Relaxed structures: Fd-3m Si(111) on Fd-3m Ge(111)

1 cell of Si(111) on 1 of Ge(111), with [01-1] along [10-1]; the film is strained by +4.2% and +4.2% in the plane and −1.7% along its normal. The learned potential PET-MAD placed the film on the substrate, for up to three pairs of terminations. DFT then relaxed up to 6 Å on each side of the interface, with the rest of the substrate held and the rest of the film rigid, and the same atoms of each slab alone.

The strained slab of Fd-3m Si(111) alone (HSi16), relaxed in r2SCAN+rVV10:
17
Lattice="4.0008 0 0 -2.0004 3.4648 0 0 0 38.4" pbc="T T F"
Si -0.017 2.297 7.402
Si 1.98 3.454 7.928
Si 1.972 3.46 10.316
Si 1.97 1.151 11.037
Si 1.976 1.149 13.405
Si -0.024 2.304 14.133
Si -0.025 2.304 16.488
Si 1.976 3.459 17.216
Si 1.976 3.458 19.57
Si 1.976 1.149 20.299
Si 1.976 1.149 22.653
Si -0.024 2.304 23.382
Si -0.022 2.307 25.734
Si 1.978 3.464 26.463
Si 3.978 0 28.817
Si 1.977 1.156 29.515
H 1.977 1.16 31.011
